Relaxed point defects in ScHf4N5 (R-3m)

Each is one defect in a periodic cell, named by the atoms that it adds and removes. Nearby atoms may have rearranged, and its site needn't be the most stable one. Unless it was free, the lattice is the bulk crystal's, which may come from another functional.

One interstitial O atom (Hf36N45OSc9), relaxed in PBEsol with the lattice free:
91
Lattice="4.7849 8.2858 0.0039 4.7849 -8.2858 -0.0039 0 7.3589 -13.0155" pbc="T T T"
Sc 4.796 4.588 -13.01
Sc 3.192 7.371 -13.006
Sc 6.386 7.356 -13.011
Sc 9.566 7.356 -13.011
Sc 1.603 10.117 -13.004
Sc 4.78 10.117 -13.004
Sc 7.976 10.109 -13.008
Sc 3.192 12.878 -13.005
Sc 6.372 12.874 -13.006
N 4.785 2.754 -11.704
N 3.192 5.512 -11.704
N 6.375 5.513 -11.704
N 1.59 8.275 -11.704
N 4.793 8.275 -11.704
N 7.976 8.284 -11.704
N 3.192 11.045 -11.708
N 6.383 11.039 -11.7
N 4.793 13.799 -11.7
Hf 4.796 0.914 -10.451
Hf 3.192 3.679 -10.434
Hf 6.379 3.665 -10.445
Hf 1.606 6.44 -10.443
Hf 4.777 6.44 -10.443
Hf 7.976 6.436 -10.449
Hf 3.192 9.199 -10.414
Hf 6.372 9.2 -10.447
Hf 4.789 11.95 -10.441
N 3.192 1.831 -9.154
N 1.599 4.593 -9.15
N 4.784 4.593 -9.15
N 4.788 -0.927 -9.146
N 6.374 1.839 -9.136
N 7.976 4.592 -9.137
N 3.192 7.349 -9.135
N 6.38 7.359 -9.142
N 4.793 10.124 -9.132
Hf 4.809 -2.779 -7.849
Hf 3.192 0.013 -7.838
Hf 6.389 -0.002 -7.84
Hf 7.976 2.745 -7.834
Hf 1.59 2.753 -7.83
Hf 4.793 2.753 -7.83
Hf 3.192 5.525 -7.83
Hf 6.358 5.507 -7.845
Hf 4.779 8.284 -7.836
N 7.976 6.433 -6.798
N 6.369 -1.835 -6.518
N 4.793 0.9 -6.518
N 3.192 3.676 -6.52
N 6.398 3.681 -6.517
N 9.555 3.681 -6.517
N 4.799 6.451 -6.514
N 3.192 9.197 -6.516
N 6.375 9.186 -6.514
Hf 4.827 -0.906 -5.227
Hf 3.192 1.845 -5.227
Hf 6.374 1.84 -5.209
Hf 1.608 4.587 -5.227
Hf 4.775 4.587 -5.227
Hf 7.976 4.559 -5.232
Hf 3.192 7.355 -5.205
Hf 6.34 7.38 -5.223
Hf 4.793 10.126 -5.205
O 3.192 -1.844 -4.547
N 6.374 -0.008 -3.909
N 1.605 2.761 -3.893
N 4.778 2.761 -3.893
N 7.976 2.765 -3.908
N 3.192 5.511 -3.89
N 4.794 8.278 -3.905
N 5.025 -2.903 -3.813
N 3.192 0.27 -3.808
N 6.143 5.383 -3.809
Hf 4.783 -4.617 -2.573
Hf 6.391 -1.835 -2.567
Hf 1.582 0.924 -2.568
Hf 4.802 0.924 -2.568
Hf 7.976 0.911 -2.592
Hf 3.192 3.678 -2.581
Hf 6.384 3.669 -2.569
Hf 4.777 6.45 -2.563
Hf 3.192 -1.845 -2.542
N 4.791 -6.444 -1.312
N 3.192 -3.673 -1.312
N 6.388 -3.69 -1.308
N 1.611 -0.933 -1.316
N 4.772 -0.933 -1.316
N 7.976 -0.926 -1.305
N 3.192 1.847 -1.302
N 6.377 1.842 -1.308
N 4.78 4.596 -1.304
